Relaxed structures: Fm-3m BaF2(111) on Pnnm InS(010)

2 cells of BaF2(111) on 2 of InS(010), with [10-1] along [100]; the film is strained by +4.9% and +3.1% in the plane and −3.2% along its normal. The learned potential PET-MAD placed the film on the substrate, for up to three pairs of terminations. DFT then relaxed up to 6 Å on each side of the interface, with the rest of the substrate held and the rest of the film rigid, and the same atoms of each slab alone.

The interface (12 Ba, 24 F, 20 In and 20 S atoms), relaxed in r2SCAN+rVV10:
76
Lattice="0 4.4877 0 -7.9088 0 0 0 0 60.48" pbc="T T F"
S -5.947 1.84 7.206
S -1.993 1.84 7.206
In -3.974 0.785 8.19
In -0.019 0.785 8.19
In -7.908 3.924 10.617
In -3.953 3.924 10.617
S -5.932 2.329 10.952
S -1.977 2.329 10.952
S -3.954 0.085 13.049
S 0 0.085 13.049
In -5.932 1.684 13.41
In -1.977 1.684 13.41
In -5.932 2.804 15.96
In -1.977 2.804 15.96
S -3.954 4.403 16.321
S 0 4.403 16.321
S -5.932 2.159 18.399
S -1.977 2.159 18.399
In -3.954 0.56 18.76
In 0 0.56 18.76
In -3.954 3.928 21.31
In 0 3.928 21.31
S -5.932 2.328 21.67
S -1.977 2.328 21.67
S -3.954 0.085 23.749
S 0 0.085 23.749
In -5.932 1.684 24.11
In -1.977 1.684 24.11
In -5.932 2.804 26.66
In -1.977 2.804 26.66
S -3.954 4.403 27.02
S 0 4.403 27.02
S -1.97 2.144 29.082
S -5.936 2.152 29.116
In -7.906 0.546 29.469
In -3.955 0.567 29.454
In -0.006 3.714 31.941
In -3.945 3.775 31.914
S -1.989 2.297 32.368
S -5.918 2.384 32.684
F -3.837 0.29 33.851
F -0.214 4.316 34.129
Ba -1.86 1.428 35.28
Ba -5.832 4.087 35.315
F -7.095 1.794 36.156
F -3.134 3.651 36.21
F -1.809 1.534 37.97
F -5.78 3.902 37.967
Ba -7.104 1.631 38.799
Ba -3.139 3.803 38.804
F -4.468 1.593 39.618
F -0.514 3.837 39.618
F -7.093 1.595 41.431
F -3.139 3.839 41.431
Ba -4.462 1.594 42.246
Ba -0.508 3.838 42.246
F -1.832 1.593 43.06
F -5.786 3.837 43.06
F -4.457 1.595 44.873
F -0.503 3.839 44.873
Ba -1.826 1.594 45.687
Ba -5.78 3.838 45.687
F -7.104 1.593 46.501
F -3.15 3.837 46.501
F -1.821 1.595 48.314
F -5.775 3.839 48.314
Ba -7.107 1.593 49.142
Ba -3.153 3.837 49.142
F -4.468 1.594 49.972
F -0.514 3.838 49.972
F -7.098 1.59 51.75
F -3.143 3.834 51.75
Ba -4.467 1.587 52.568
Ba -0.513 3.83 52.568
F -1.828 1.589 53.268
F -5.783 3.833 53.268

The strained slab of Fm-3m BaF2(111) alone (12 Ba and 24 F atoms), relaxed in r2SCAN+rVV10:
36
Lattice="0 4.4877 0 -7.9088 0 0 0 0 32" pbc="T T F"
F -4.461 1.564 6.699
F -0.507 3.808 6.699
Ba -1.829 1.562 7.399
Ba -5.783 3.806 7.399
F -7.103 1.561 8.216
F -3.149 3.805 8.216
F -1.823 1.563 9.994
F -5.777 3.807 9.994
Ba -7.101 1.561 10.824
Ba -3.147 3.805 10.824
F -4.47 1.561 11.651
F -0.516 3.805 11.651
F -7.095 1.563 13.464
F -3.141 3.807 13.464
Ba -4.464 1.563 14.278
Ba -0.51 3.807 14.278
F -1.834 1.561 15.092
F -5.788 3.805 15.092
F -4.459 1.563 16.905
F -0.505 3.807 16.905
Ba -1.828 1.563 17.72
Ba -5.782 3.807 17.72
F -7.106 1.561 18.534
F -3.152 3.805 18.534
F -1.823 1.563 20.346
F -5.777 3.807 20.346
Ba -7.109 1.562 21.175
Ba -3.155 3.806 21.175
F -4.471 1.562 22.005
F -0.516 3.806 22.005
F -7.1 1.558 23.783
F -3.145 3.802 23.783
Ba -4.47 1.555 24.6
Ba -0.515 3.799 24.6
F -1.83 1.557 25.301
F -5.785 3.801 25.301
